Relaxed crystal structures

SrCaP2 (P-62m), relaxed in r2SCAN:
{"group": "P-62m", "cell": {"a": 7.909, "c": 5.848}, "sites": [["Ca", "3f", 0.3551, 0, 0], ["Sr", "3g", 0.6929, 0, 0.5], ["P", "2e", 0, 0, 0.1889], ["P", "4h", "1/3", "2/3", 0.2974]]}

SrZrP2 (R-3m), relaxed in HSEsol:
{"group": "R-3m", "cell": {"a": 3.885, "c": 20.491}, "sites": [["Sr", "3a", 0, 0, 0], ["Zr", "3b", 0, 0, 0.5], ["P", "6c", 0, 0, 0.2371]]}
